Relaxed structures: Cmcm TiSi2(021) on Pnma Sb2Se3(101)

5 cells of TiSi2(021) on 2 of Sb2Se3(101), with [1-12] along [010]; the film is strained by +1.9% and −2.6% in the plane and +0.8% along its normal. The learned potential PET-MAD placed the film on the substrate, for up to three pairs of terminations. DFT then relaxed up to 6 Å on each side of the interface, with the rest of the substrate held and the rest of the film rigid, and the same atoms of each slab alone.

The strained slab of Cmcm TiSi2(021) alone (80 Si and 40 Ti atoms), relaxed in r2SCAN+rVV10:
120
Lattice="-7.983 0 0 -3.9915 -16.7098 0 0 0 25.6" pbc="T T F"
Si -4.932 -13.916 6.909
Si -4.133 -10.574 6.909
Si -3.335 -7.232 6.909
Si -2.537 -3.89 6.909
Si -1.738 -0.548 6.909
Si -9.44 -14.651 7.196
Si -8.642 -11.309 7.196
Si -7.844 -7.967 7.196
Si -7.045 -4.625 7.196
Si -6.247 -1.283 7.196
Ti -6.972 -15.209 7.961
Ti -6.174 -11.867 7.961
Ti -5.375 -8.525 7.961
Ti -4.577 -5.183 7.961
Ti -3.779 -1.841 7.961
Ti -11.739 -15.947 8.181
Ti -10.94 -12.605 8.181
Ti -10.142 -9.263 8.181
Ti -9.344 -5.921 8.181
Ti -8.545 -2.579 8.181
Si -9.17 -16.488 8.756
Si -8.372 -13.146 8.756
Si -7.573 -9.804 8.756
Si -6.775 -6.462 8.756
Si -5.977 -3.12 8.756
Si -5.129 -13.871 9.204
Si -4.331 -10.529 9.204
Si -3.533 -7.187 9.204
Si -2.735 -3.845 9.204
Si -1.936 -0.503 9.204
Si -10.941 -14.35 10.028
Si -10.143 -11.008 10.028
Si -9.345 -7.666 10.028
Si -8.546 -4.324 10.028
Si -7.748 -0.983 10.028
Si -7.89 -15.015 10.405
Si -7.092 -11.673 10.405
Si -6.294 -8.331 10.405
Si -5.495 -4.989 10.405
Si -4.697 -1.647 10.405
Ti -5.338 -15.585 11.087
Ti -4.54 -12.243 11.087
Ti -3.741 -8.901 11.087
Ti -2.943 -5.559 11.087
Ti -2.145 -2.217 11.087
Ti -10.032 -16.311 11.373
Ti -9.234 -12.969 11.373
Ti -8.436 -9.627 11.373
Ti -7.637 -6.285 11.373
Ti -6.839 -2.943 11.373
Si -6.701 -13.529 11.989
Si -5.903 -10.187 11.989
Si -5.104 -6.845 11.989
Si -4.306 -3.503 11.989
Si -3.508 -0.161 11.989
Si -3.568 -14.223 12.374
Si -2.769 -10.881 12.374
Si -1.971 -7.539 12.374
Si -1.173 -4.197 12.374
Si -0.375 -0.855 12.374
Si -9.367 -14.697 13.231
Si -8.568 -11.355 13.231
Si -7.77 -8.013 13.231
Si -6.972 -4.671 13.231
Si -6.173 -1.329 13.231
Si -6.243 -15.393 13.59
Si -5.444 -12.051 13.59
Si -4.646 -8.709 13.59
Si -3.848 -5.367 13.59
Si -3.049 -2.025 13.59
Ti -11.7 -15.949 14.222
Ti -10.902 -12.607 14.222
Ti -10.103 -9.265 14.222
Ti -9.305 -5.923 14.222
Ti -8.507 -2.581 14.222
Ti -8.39 -16.671 14.482
Ti -7.592 -13.329 14.482
Ti -6.794 -9.987 14.482
Ti -5.996 -6.645 14.482
Ti -5.197 -3.303 14.482
Si -5.067 -13.894 15.16
Si -4.269 -10.552 15.16
Si -3.471 -7.21 15.16
Si -2.673 -3.868 15.16
Si -1.874 -0.526 15.16
Si -9.993 -14.568 15.555
Si -9.195 -11.226 15.555
Si -8.396 -7.884 15.555
Si -7.598 -4.542 15.555
Si -6.8 -1.2 15.555
Si -7.811 -15.037 16.375
Si -7.012 -11.695 16.375
Si -6.214 -8.354 16.375
Si -5.416 -5.012 16.375
Si -4.617 -1.67 16.375
Si -4.599 -15.762 16.79
Si -3.8 -12.42 16.79
Si -3.002 -9.078 16.79
Si -2.204 -5.736 16.79
Si -1.405 -2.394 16.79
Ti -10.036 -16.308 17.411
Ti -9.238 -12.966 17.411
Ti -8.439 -9.624 17.411
Ti -7.641 -6.282 17.411
Ti -6.843 -2.94 17.411
Ti -5.983 -13.687 17.612
Ti -5.184 -10.345 17.612
Ti -4.386 -7.003 17.612
Ti -3.588 -3.661 17.612
Ti -2.79 -0.319 17.612
Si -3.526 -14.251 18.35
Si -2.728 -10.909 18.35
Si -1.93 -7.567 18.35
Si -1.131 -4.225 18.35
Si -0.333 -0.883 18.35
Si -8.006 -14.992 18.684
Si -7.208 -11.65 18.684
Si -6.409 -8.308 18.684
Si -5.611 -4.966 18.684
Si -4.813 -1.624 18.684
